Triclinic Al3AuO6 from first principles

This crystal was modelled from Sc3AuO6 (P-1; itself a constructed crystal) by replacing Sc by Al.

PBEsol: plane-wave DFT (VASP), gave the structure
HSE06: hybrid DFT (VASP), at the PBEsol geometry
MACE-MPA-0: machine-learned potential, relaxed for itself
r2SCAN: meta-GGA DFT (VASP), at the PBEsol geometry

Computing times, on virtual CPUs of a shared Intel Xeon server
Method | k-points | One run
PBEsol (VASP) | 8×5×4 | 2.3 min on 1 CPU
r2SCAN (VASP) | 8×5×4 | 2 min on 2 CPUs
HSE06 (VASP) | 5×3×2 | 1.9 min on 12 CPUs
RPA@r2SCAN (VASP) | n/a | 51 min on 16 CPUs
MACE-MPA-0 | n/a | under 1 s on 1 CPU
One run is the wall time to compute the 10-atom cell from scratch, at fixed geometry with those k-points, plus any analysis of its bands, orbitals and charges, which differs between methods. The RPA's time for a cell covers about twenty starts of its program, on the primitive cell and several k-meshes, which count as one run.

The cell's proportions changed by 34% as it relaxed.

Property | Method and value
Band gap (eV) | PBEsol gives 1.66, HSE06 gives 3.34, r2SCAN gives 2.03
Formation energy (eV/atom) | PBEsol gives −2.299, MACE-MPA-0 gives −2.324
Volume per atom (Å³) | PBEsol gives 10.08, MACE-MPA-0 gives 10.45
Bulk modulus (GPa) | MACE-MPA-0 gives 166
Harmonic-mean electron mass (m_e) | PBEsol gives 2.044, r2SCAN gives 2.298
Harmonic-mean hole mass (m_e) | PBEsol gives 2.10, r2SCAN gives 2.14

In PBEsol the gap is indirect; the valence edge is mainly O p and Au d; the conduction edge is mainly Au d and O p.

At 0 K, MACE-MPA-0 finds no imaginary vibration in a supercell of 40 atoms. The RPA's numerical error is about 5 meV per atom in a crystal with a clear gap and 15 in one without, or at times three times that, so it doesn't resolve smaller differences. In RPA@r2SCAN (VASP), at the PBEsol geometry and so with some strain energy, this crystal's formation energy from the elements is −2.447 eV/atom.

The crystal is triclinic (P-1). Its primitive cell in extended XYZ format, in Å:
10
Lattice="2.9499 0.2643 -0.2341 0.5424 5.0103 0.2447 0.8142 0.6144 6.8501" pbc="T T T"
O 2.983 1.185 1.506
O 1.323 4.704 5.355
O 0.798 3.29 1.214
O 3.508 2.599 5.647
O 1.815 1.756 3.543
O 2.491 4.133 3.317
Al 0.407 0.307 3.425
Al 1.946 3.044 4.901
Al 2.361 2.845 1.959
Au 0 0 0

Au has 4 O at 1.97 to 1.99 Å.